Relaxed structures: I-42d ZnGeP2(110) on F-43m ZnS(110)

1 cell of ZnGeP2(110) on 2 of ZnS(110), with [1-1-1] along [1-1-2]; the film is strained by +0.6% and −1.1% in the plane and +0.1% along its normal. The learned potential PET-MAD placed the film on the substrate, for up to three pairs of terminations. DFT then relaxed up to 6 Å on each side of the interface, with the rest of the substrate held and the rest of the film rigid, and the same atoms of each slab alone.

The strained slab of I-42d ZnGeP2(110) alone (12 Ge, 24 P and 12 Zn atoms), relaxed in r2SCAN+rVV10:
48
Lattice="3.7975 5.3705 0 -3.7975 5.3705 0 0 0 35.84" pbc="T T F"
P -0.025 4.022 7.002
P 0.049 9.406 7.266
Zn 1.838 2.894 7.747
Ge -1.787 2.936 7.766
Zn -0.028 5.138 9.151
P 1.863 6.55 9.239
Ge -0.014 10.61 9.249
P -1.899 6.554 9.302
P 0.015 3.877 11.184
Ge -1.888 7.897 11.207
Zn 1.878 7.902 11.206
P -0.018 9.272 11.175
Ge -0.006 5.206 13.115
P -1.891 6.559 13.099
P 1.88 6.555 13.129
Zn -0.004 10.575 13.115
P -0.017 3.871 15.022
Zn -1.903 7.891 15.037
Ge 1.895 7.892 15.034
P 0.009 9.243 15.053
P 1.906 6.559 16.944
Zn -0.003 5.204 16.959
P -1.917 6.555 16.973
Ge -0.006 10.577 16.96
P 0.009 3.873 18.897
Ge -1.902 7.892 18.879
Zn 1.895 7.891 18.881
P -0.017 9.241 18.867
Ge -0.006 5.206 20.804
P -1.891 6.559 20.788
P 1.88 6.555 20.818
Zn -0.004 10.575 20.804
P -0.017 3.871 22.711
Zn -1.903 7.891 22.726
Ge 1.895 7.892 22.723
P 0.009 9.243 22.742
Zn -0.015 5.217 24.631
Ge 0.008 10.581 24.639
P -1.916 6.584 24.659
P 1.912 6.566 24.654
P 0.006 9.233 26.535
P -0.025 3.876 26.59
Ge -1.915 7.923 26.594
Zn 1.894 7.831 26.688
Zn -0.077 0.191 28.11
Ge 0.095 5.612 28.096
P -1.861 6.713 28.584
P 1.866 6.708 28.826
